Relaxed point defects in Ga7Te10 (R32)

Each is one defect in a periodic cell, named by the atoms that it adds and removes. Nearby atoms may have rearranged, and its site needn't be the most stable one. Unless it was free, the lattice is the bulk crystal's, which may come from another functional.

Co in place of one Ga atom (CoGa27Te40, atomic moments summing to 2 μB), relaxed in r2SCAN+rVV10:
68
Lattice="-7.1944 -12.461 0 -14.3887 0 0 0 -8.3073 -11.9242" pbc="T T T"
Te -14.419 -16.608 -11.914
Te -5.938 -8.291 -11.902
Te -4.364 -15.505 -11.645
Te -17.314 -19.097 -10.835
Ga -14.663 -18.998 -10.781
Te -10.8 -17.864 -10.805
Ga -12.207 -15.615 -10.792
Ga -16.342 -15.162 -10.753
Te -15.135 -12.838 -10.768
Ga -14.312 -8.222 -10.699
Co -2.853 -11.318 -10.5
Ga -10.207 -9.282 -10.46
Ga -8.444 -16.655 -10.448
Te -12.613 -10.012 -9.665
Te -2.294 -8.947 -9.736
Te -20.941 -18.316 -9.605
Te -8.427 -14.596 -8.922
Te -4.597 -12.219 -8.903
Te -8.43 -10.328 -8.931
Te -12.606 -14.891 -8.256
Te -16.755 -15.95 -8.216
Te -6.619 -6.523 -8.243
Ga -10.215 -15.65 -7.414
Ga -17.279 -13.494 -7.427
Ga -8.441 -8.262 -7.421
Ga -16.212 -9.76 -7.269
Ga -14.364 -16.588 -7.173
Te -15.02 -12.121 -7.078
Ga -12.181 -9.33 -7.114
Te -10.802 -7.067 -7.071
Ga -14.647 -5.91 -7.095
Te -2.903 -5.841 -7.033
Te -4.348 -9.678 -6.511
Te -14.399 -8.33 -5.978
Te -7.241 -12.516 -5.924
Te -11.452 -11.521 -5.943
Te -13.142 -4.198 -5.884
Te -10.128 -14.975 -4.836
Ga -7.481 -14.904 -4.765
Te -17.934 -13.771 -4.849
Ga -5.005 -11.584 -4.837
Ga -9.18 -11.066 -4.788
Te -7.918 -8.732 -4.839
Ga -7.168 -4.161 -4.702
Ga -15.592 -12.508 -4.499
Ga -10.14 -7.287 -4.484
Ga -3.035 -5.149 -4.456
Te -5.432 -5.924 -3.661
Te -9.551 -4.833 -3.683
Te -13.765 -14.227 -3.634
Te -15.664 -10.391 -3.052
Te -11.935 -8.33 -2.986
Te -15.659 -6.178 -2.909
Te -5.384 -10.686 -2.381
Te -13.789 -2.366 -2.253
Te -9.547 -11.808 -2.246
Ga -17.395 -11.467 -1.493
Ga -10.147 -9.354 -1.459
Ga -15.649 -4.087 -1.406
Ga -7.134 -12.399 -1.247
Te -7.92 -7.918 -1.109
Ga -9.165 -5.57 -1.138
Ga -4.975 -5.119 -1.137
Te -3.599 -2.897 -1.081
Ga -7.443 -1.749 -1.115
Te -10.093 -1.642 -1.117
Te -11.462 -5.13 -0.041
Te -7.206 -4.157 -0.013

Co in place of one Ga atom (CoGa27Te40, charge +2, atomic moments summing to 3.2 μB), loosely relaxed in r2SCAN+rVV10:
68
Lattice="-7.1944 -12.461 0 -14.3887 0 0 0 -8.3073 -11.9242" pbc="T T T"
Te -4.331 -15.317 -11.476
Te -10.674 -13.622 -11.031
Te -17.306 -19.025 -10.864
Ga -14.664 -18.989 -10.783
Te -10.765 -17.995 -10.791
Te -14.994 -12.789 -10.843
Ga -14.302 -8.395 -10.818
Ga -16.228 -15.129 -10.709
Ga -12.175 -15.762 -10.646
Ga -8.362 -16.904 -10.496
Ga -2.851 -11.39 -10.516
Ga -10.202 -9.208 -10.439
Te -2.282 -8.979 -9.712
Te -20.926 -18.528 -9.648
Te -12.569 -10.035 -9.634
Te -4.658 -12.469 -8.975
Te -8.447 -14.777 -8.87
Te -8.431 -10.281 -8.931
Te -16.736 -15.966 -8.215
Te -12.744 -14.931 -8.179
Te -6.62 -6.544 -8.249
Ga -10.42 -15.784 -7.358
Ga -17.228 -13.507 -7.428
Ga -8.476 -8.226 -7.398
Co -14.827 -5.994 -7.305
Ga -16.234 -9.716 -7.162
Ga -14.432 -16.698 -7.075
Te -15.024 -12.071 -7.084
Ga -12.239 -9.24 -7.08
Te -10.813 -6.994 -7.011
Te -3.001 -5.917 -7.039
Te -20.923 -16.141 -6.895
Te -4.37 -9.611 -6.485
Te -7.285 -12.365 -5.98
Te -14.43 -8.188 -6
Te -11.524 -11.415 -5.87
Te -10.235 -14.958 -4.851
Ga -7.605 -14.75 -4.911
Te -17.987 -13.78 -4.906
Ga -5.002 -11.54 -4.862
Ga -9.224 -10.964 -4.793
Te -7.913 -8.666 -4.817
Ga -7.22 -4.181 -4.599
Ga -15.64 -12.513 -4.514
Ga -3.029 -5.16 -4.501
Ga -10.139 -7.264 -4.438
Te -13.802 -14.213 -3.65
Te -5.414 -5.936 -3.611
Te -9.606 -4.833 -3.51
Te -15.686 -10.39 -3.083
Te -15.624 -6.187 -2.978
Te -11.917 -8.219 -2.852
Te -13.752 -2.444 -2.482
Te -5.385 -10.715 -2.379
Te -9.55 -11.807 -2.281
Ga -17.394 -11.474 -1.504
Ga -15.594 -4.092 -1.509
Ga -7.124 -12.491 -1.371
Ga -10.102 -9.354 -1.444
Ga -4.923 -5.058 -1.166
Te -3.528 -2.828 -1.151
Te -7.799 -7.995 -1.091
Ga -8.95 -5.626 -1.071
Ga -7.467 -1.688 -1.137
Te -10.107 -1.649 -1.076
Te -13.126 -12.394 -0.034
Te -14.352 -8.254 -0.001
Te -7.092 -4.075 0.001

Co in place of one Ga atom (CoGa27Te40, charge -2, atomic moments summing to 1.8 μB), loosely relaxed in r2SCAN+rVV10:
68
Lattice="-7.1944 -12.461 0 -14.3887 0 0 0 -8.3073 -11.9242" pbc="T T T"
Te -14.407 -16.628 -11.884
Te -4.27 -15.678 -11.918
Te -5.911 -8.321 -11.897
Te -17.299 -19.132 -10.81
Ga -14.655 -19.042 -10.77
Te -10.793 -17.829 -10.817
Ga -12.195 -15.6 -10.793
Ga -16.387 -15.214 -10.767
Te -15.142 -12.889 -10.807
Ga -8.407 -16.626 -10.454
Ga -2.954 -11.363 -10.428
Ga -10.256 -9.341 -10.445
Co -14.241 -8.345 -10.378
Te -2.239 -8.941 -9.765
Te -21.03 -18.412 -9.716
Te -12.62 -10.145 -9.697
Te -8.458 -14.527 -8.966
Te -4.747 -12.5 -8.964
Te -8.408 -10.332 -8.944
Te -12.611 -14.867 -8.254
Te -16.766 -15.955 -8.215
Te -6.584 -6.535 -8.239
Ga -10.196 -15.613 -7.431
Ga -17.334 -13.48 -7.432
Ga -8.43 -8.27 -7.433
Ga -14.368 -16.594 -7.211
Ga -16.385 -9.671 -7.233
Ga -12.209 -9.385 -7.187
Ga -14.574 -5.885 -7.188
Te -15.117 -12.038 -7.091
Te -10.809 -7.101 -7.112
Te -2.86 -5.792 -7.08
Te -4.252 -9.276 -6.006
Te -14.392 -8.311 -6.043
Te -7.194 -12.452 -5.917
Te -11.452 -11.511 -5.891
Te -13.115 -4.142 -5.947
Te -10.084 -14.952 -4.852
Te -17.977 -13.689 -4.856
Ga -7.418 -14.857 -4.762
Ga -4.997 -11.43 -4.782
Te -7.934 -8.712 -4.846
Ga -9.167 -11.075 -4.746
Ga -7.178 -4.141 -4.742
Ga -15.623 -12.473 -4.512
Ga -10.171 -7.293 -4.526
Ga -3.007 -5.134 -4.509
Te -13.781 -14.21 -3.688
Te -5.427 -5.889 -3.72
Te -9.572 -4.819 -3.743
Te -15.582 -10.425 -2.975
Te -11.952 -8.301 -2.988
Te -15.64 -6.193 -2.972
Te -5.432 -10.761 -2.271
Te -9.514 -11.794 -2.219
Te -13.816 -2.334 -2.245
Ga -17.422 -11.44 -1.49
Ga -10.159 -9.373 -1.484
Ga -15.587 -4.101 -1.478
Ga -9.179 -5.572 -1.202
Ga -4.989 -5.178 -1.169
Te -7.938 -7.901 -1.14
Te -3.596 -2.941 -1.126
Ga -7.432 -1.739 -1.149
Te -10.067 -1.64 -1.125
Ga -7.158 -12.44 -0.778
Te -11.467 -5.126 -0.081
Te -7.207 -4.17 -0.063

Co in place of one Ga atom (CoGa27Te40, charge -4, atomic moments summing to 1.9 μB), relaxed in r2SCAN+rVV10:
68
Lattice="-7.1944 -12.461 0 -14.3887 0 0 0 -8.3073 -11.9242" pbc="T T T"
Te -14.377 -16.627 -11.89
Te -5.947 -8.315 -11.923
Ga -14.671 -19.037 -10.754
Ga -12.155 -15.636 -10.756
Ga -16.362 -15.211 -10.768
Te -15.141 -12.872 -10.753
Te -17.312 -19.138 -10.74
Te -10.738 -17.853 -10.742
Ga -8.365 -16.596 -10.479
Ga -10.273 -9.359 -10.463
Ga -2.977 -11.387 -10.443
Co -14.295 -8.27 -10.371
Te -20.943 -18.334 -9.684
Te -12.665 -10.127 -9.71
Te -2.289 -8.962 -9.733
Te -8.478 -14.513 -8.958
Te -4.753 -12.528 -8.967
Te -8.418 -10.329 -8.958
Te -16.77 -15.961 -8.222
Te -12.636 -14.848 -8.248
Te -6.573 -6.534 -8.235
Ga -10.203 -15.585 -7.403
Ga -17.356 -13.487 -7.397
Ga -8.424 -8.295 -7.401
Ga -14.372 -16.596 -7.215
Te -15.12 -12.056 -7.153
Ga -16.368 -9.687 -7.222
Ga -12.201 -9.359 -7.225
Te -10.797 -7.086 -7.18
Ga -14.595 -5.892 -7.198
Te -2.871 -5.78 -7.178
Te -4.236 -9.3 -5.992
Te -14.384 -8.307 -6.031
Te -7.183 -12.456 -5.925
Te -11.43 -11.483 -5.927
Te -13.139 -4.147 -5.946
Te -10.092 -14.967 -4.777
Ga -7.435 -14.855 -4.753
Te -17.961 -13.698 -4.782
Ga -4.992 -11.452 -4.754
Te -7.935 -8.706 -4.778
Ga -9.156 -11.069 -4.744
Ga -7.183 -4.144 -4.745
Ga -10.187 -7.289 -4.561
Ga -3.001 -5.168 -4.561
Ga -15.605 -12.461 -4.539
Te -13.757 -14.219 -3.703
Te -5.442 -5.903 -3.734
Te -9.569 -4.808 -3.728
Te -15.604 -10.428 -2.981
Te -11.93 -8.3 -2.972
Te -15.671 -6.201 -2.961
Te -5.47 -10.754 -2.271
Te -13.805 -2.344 -2.253
Te -9.535 -11.815 -2.24
Ga -17.439 -11.412 -1.459
Ga -10.155 -9.385 -1.452
Ga -15.579 -4.115 -1.457
Te -7.917 -7.924 -1.206
Ga -9.147 -5.59 -1.204
Ga -4.971 -5.162 -1.203
Te -3.577 -2.923 -1.164
Ga -7.463 -1.742 -1.184
Te -10.092 -1.623 -1.187
Ga -7.181 -12.458 -0.791
Te -7.192 -4.164 -0.064
Te -4.254 -7.354 -0.006
Te -11.421 -5.148 -0.037

Co in place of one Ga atom (CoGa27Te40, charge -3, atomic moments summing to 1.3 μB), relaxed in r2SCAN+rVV10:
68
Lattice="-7.1944 -12.461 0 -14.3887 0 0 0 -8.3073 -11.9242" pbc="T T T"
Te -14.389 -16.632 -11.879
Te -4.263 -15.672 -11.92
Te -5.935 -8.315 -11.916
Te -17.309 -19.129 -10.774
Ga -14.668 -19.044 -10.755
Te -10.759 -17.854 -10.78
Ga -12.164 -15.628 -10.771
Ga -16.374 -15.217 -10.77
Te -15.139 -12.882 -10.787
Ga -8.377 -16.611 -10.449
Ga -2.961 -11.381 -10.422
Ga -10.267 -9.348 -10.441
Co -14.276 -8.276 -10.356
Te -20.952 -18.341 -9.677
Te -12.648 -10.128 -9.7
Te -2.274 -8.957 -9.738
Te -8.467 -14.502 -8.951
Te -4.752 -12.527 -8.966
Te -8.409 -10.332 -8.942
Te -16.765 -15.964 -8.22
Te -12.614 -14.861 -8.246
Te -6.572 -6.533 -8.234
Ga -10.191 -15.601 -7.422
Ga -17.339 -13.49 -7.422
Ga -8.422 -8.282 -7.413
Ga -14.366 -16.596 -7.214
Ga -16.369 -9.681 -7.221
Ga -12.199 -9.371 -7.208
Ga -14.575 -5.896 -7.181
Te -15.117 -12.051 -7.106
Te -10.799 -7.092 -7.134
Te -2.857 -5.785 -7.106
Te -4.242 -9.294 -6.008
Te -14.383 -8.314 -6.025
Te -7.188 -12.456 -5.92
Te -11.429 -11.491 -5.913
Te -13.125 -4.156 -5.926
Te -10.082 -14.959 -4.825
Ga -7.42 -14.855 -4.754
Te -17.973 -13.69 -4.832
Ga -5 -11.438 -4.768
Te -7.926 -8.709 -4.807
Ga -9.157 -11.071 -4.736
Ga -7.184 -4.141 -4.747
Ga -15.616 -12.477 -4.516
Ga -10.167 -7.289 -4.535
Ga -3.009 -5.147 -4.522
Te -13.773 -14.217 -3.688
Te -5.439 -5.893 -3.727
Te -9.569 -4.808 -3.732
Te -15.596 -10.43 -2.982
Te -11.932 -8.296 -2.971
Te -15.662 -6.2 -2.959
Te -5.449 -10.758 -2.275
Te -9.523 -11.808 -2.228
Te -13.809 -2.342 -2.246
Ga -17.435 -11.432 -1.47
Ga -10.147 -9.386 -1.465
Ga -15.583 -4.101 -1.469
Te -7.922 -7.917 -1.163
Ga -9.161 -5.588 -1.205
Ga -4.978 -5.171 -1.183
Ga -7.461 -1.738 -1.16
Te -3.585 -2.928 -1.126
Te -10.092 -1.637 -1.148
Ga -7.162 -12.448 -0.774
Te -7.203 -4.168 -0.07
Te -11.435 -5.142 -0.046

Co in place of one Ga atom (CoGa27Te40, charge -1, atomic moments summing to 2.6 μB), loosely relaxed in r2SCAN+rVV10:
68
Lattice="-7.1944 -12.461 0 -14.3887 0 0 0 -8.3073 -11.9242" pbc="T T T"
Te -14.406 -16.607 -11.886
Te -4.263 -15.678 -11.91
Te -5.924 -8.32 -11.882
Te -17.294 -19.113 -10.812
Ga -14.641 -19.01 -10.775
Te -10.786 -17.86 -10.806
Ga -12.198 -15.612 -10.782
Ga -16.382 -15.176 -10.755
Te -15.143 -12.864 -10.779
Ga -14.388 -8.269 -10.669
Co -2.866 -11.365 -10.507
Ga -8.425 -16.648 -10.441
Ga -10.231 -9.296 -10.446
Te -12.64 -10.043 -9.66
Te -2.351 -8.995 -9.693
Te -20.956 -18.347 -9.614
Te -4.65 -12.393 -9.048
Te -8.408 -14.574 -8.934
Te -8.432 -10.334 -8.938
Te -16.768 -15.948 -8.213
Te -12.605 -14.879 -8.25
Te -6.589 -6.523 -8.235
Ga -17.353 -13.457 -7.476
Ga -10.197 -15.62 -7.417
Ga -8.414 -8.265 -7.428
Ga -14.381 -16.584 -7.193
Ga -16.344 -9.733 -7.192
Te -15.086 -12.074 -7.079
Ga -12.19 -9.333 -7.121
Te -10.786 -7.079 -7.078
Ga -14.629 -5.909 -7.088
Te -2.887 -5.808 -7.061
Te -4.248 -9.303 -6.043
Te -14.393 -8.331 -5.997
Te -7.196 -12.476 -5.947
Te -11.443 -11.516 -5.941
Te -13.122 -4.163 -5.921
Te -17.972 -13.704 -4.87
Te -10.103 -14.959 -4.835
Ga -7.451 -14.866 -4.785
Ga -4.985 -11.465 -4.838
Ga -9.16 -11.079 -4.793
Te -7.925 -8.723 -4.838
Ga -7.17 -4.144 -4.724
Ga -15.61 -12.501 -4.507
Ga -10.147 -7.28 -4.49
Ga -3.033 -5.145 -4.479
Te -13.772 -14.219 -3.653
Te -5.438 -5.896 -3.687
Te -9.556 -4.822 -3.696
Te -15.612 -10.429 -2.989
Te -11.933 -8.336 -2.985
Te -15.634 -6.179 -2.968
Te -5.412 -10.729 -2.306
Te -13.788 -2.388 -2.258
Te -9.564 -11.819 -2.249
Ga -17.397 -11.472 -1.476
Ga -10.135 -9.358 -1.461
Ga -15.645 -4.118 -1.425
Ga -7.162 -12.447 -1.216
Te -7.915 -7.917 -1.109
Ga -9.164 -5.568 -1.148
Ga -4.955 -5.154 -1.14
Te -3.595 -2.92 -1.087
Ga -7.426 -1.764 -1.123
Te -10.077 -1.655 -1.101
Te -11.471 -5.135 -0.059
Te -7.196 -4.179 -0.021

Co in place of one Ga atom (CoGa27Te40, charge +1, atomic moments summing to 2.6 μB), relaxed in r2SCAN+rVV10:
68
Lattice="-7.1944 -12.461 0 -14.3887 0 0 0 -8.3073 -11.9242" pbc="T T T"
Te -7.284 -12.384 -11.921
Te -4.457 -14.873 -11.008
Te -17.353 -19.052 -10.879
Ga -14.703 -18.983 -10.791
Te -10.831 -17.877 -10.818
Ga -12.212 -15.619 -10.795
Te -15.023 -12.77 -10.762
Ga -14.271 -8.205 -10.758
Ga -16.22 -15.107 -10.621
Co -2.768 -11.33 -10.557
Ga -10.227 -9.246 -10.478
Ga -8.48 -16.659 -10.436
Te -2.255 -8.948 -9.799
Te -12.615 -10.002 -9.678
Te -20.982 -18.316 -9.6
Te -4.535 -12.412 -8.982
Te -8.465 -10.322 -8.953
Te -8.431 -14.608 -8.905
Te -6.603 -6.58 -8.27
Te -16.657 -16.06 -8.159
Te -12.597 -14.931 -8.241
Ga -10.209 -15.679 -7.398
Ga -17.171 -13.614 -7.395
Ga -16.184 -9.801 -7.351
Ga -8.471 -8.262 -7.437
Ga -14.254 -16.684 -7.111
Te -14.978 -12.156 -7.094
Ga -12.199 -9.331 -7.119
Te -10.833 -7.067 -7.071
Ga -14.687 -5.936 -7.088
Te -2.946 -5.874 -6.986
Te -4.404 -10.024 -6.877
Te -7.28 -12.558 -5.963
Te -11.449 -11.519 -5.951
Te -14.444 -8.36 -5.987
Te -13.166 -4.253 -5.851
Te -17.934 -13.819 -4.87
Ga -5.038 -11.656 -4.899
Te -7.92 -8.723 -4.864
Te -10.148 -14.973 -4.826
Ga -7.501 -14.931 -4.777
Ga -9.177 -11.058 -4.803
Ga -7.128 -4.224 -4.636
Ga -15.591 -12.528 -4.518
Ga -10.156 -7.294 -4.491
Ga -3.031 -5.137 -4.42
Te -9.548 -4.846 -3.692
Te -13.76 -14.243 -3.643
Te -5.385 -5.958 -3.513
Te -15.665 -10.4 -3.091
Te -11.944 -8.332 -2.98
Te -15.695 -6.187 -2.84
Te -5.369 -10.652 -2.472
Te -9.541 -11.787 -2.26
Te -13.774 -2.354 -2.278
Ga -17.407 -11.458 -1.531
Ga -10.14 -9.342 -1.462
Ga -15.626 -4.057 -1.4
Ga -7.11 -12.366 -1.307
Te -7.912 -7.901 -1.083
Ga -9.18 -5.574 -1.147
Ga -5.024 -4.93 -1.084
Te -3.554 -2.779 -1.088
Ga -7.489 -1.691 -1.15
Te -10.131 -1.625 -1.132
Te -13.166 -12.397 -0.023
Te -14.459 -8.274 -0.002
Te -11.467 -5.131 -0.036
